Orthorhombic Ta4Nb2V from first principles

Ta4Nb2V was derived from Ta4V3 (P6/mmm; itself a constructed crystal) by replacing 66.7% of the V by Nb in an ordered pattern.

Method
r2SCAN: meta-GGA DFT (our DFT code), gave the structure
HSE06: hybrid DFT (our DFT code), relaxed for itself
PBEsol: plane-wave DFT (our DFT code), relaxed for itself
LDA+SOC: plane-wave DFT (GPAW), at the r2SCAN geometry

Computing times, on virtual CPUs of a shared AMD EPYC server
Method | k-points | One run
r2SCAN (our DFT code) | 9×9×7 | 82 s on 1 CPU
PBEsol (our DFT code) | 9×9×7 | 50 s on 1 CPU
LDA+SOC (GPAW) | 9×9×7 | not given
v2-sregTM (VASP) | 9×9×7 | not given
HSE06 (our DFT code) | 7×7×6 | 48 s on 6 CPUs
One run is the wall time to compute the 7-atom cell from scratch, at fixed geometry with those k-points, plus any analysis of its bands, orbitals and charges, which differs between methods.

HSE06 tends to make a metal's bands too wide and its moments too large, so a GGA is often nearer to measurement. The density of states is a broadened average over interpolated bands, and can be 20% or more from the value at the Fermi level itself. A review of the runs doubts the density of states from HSE06 (our DFT code), as the k-mesh, or the interpolation on it, may be too coarse.

Structure
The crystal is orthorhombic (Cmmm). Its primitive cell in JSON:
{"lattice_angstrom": [[5.1166, 0.0142, 0.0], [-2.546, 4.4382, 0.0], [0.0, 0.0, 5.437]], "species": ["Nb", "Nb", "V", "Ta", "Ta", "Ta", "Ta"], "fractional": [[0.5, 0.0, 0.5], [0.0, 0.5, 0.5], [0.5, 0.5, 0.5], [0.3353, 0.6647, 0.0], [0.6647, 0.3353, 0.0], [0.0, 0.0, 0.237], [0.0, 0.0, 0.763]]}

Stability
At 0 K, r2SCAN finds no imaginary vibration at the zone centre. In r2SCAN it is unstable against its elements.

Properties
Property | Method and value
Formation energy (eV/atom) | r2SCAN gives 0.080, HSE06 gives 0.035, PBEsol gives 0.094
Volume per atom (Å³) | r2SCAN gives 17.67, HSE06 gives 17.61, PBEsol gives 17.28
Bulk modulus (GPa) | HSE06 gives 201, PBEsol gives 197
Density of states within 0.4 eV of E_F (states/eV per atom) | r2SCAN gives 0.92, HSE06 gives 0.64, PBEsol gives 1.00, LDA+SOC gives 1.07
Shear modulus (GPa) | HSE06 gives 63, PBEsol gives 57
Debye temperature from elasticity (K) | HSE06 gives 283, PBEsol gives 269

It has no band gap in r2SCAN. It has none in HSE06 either.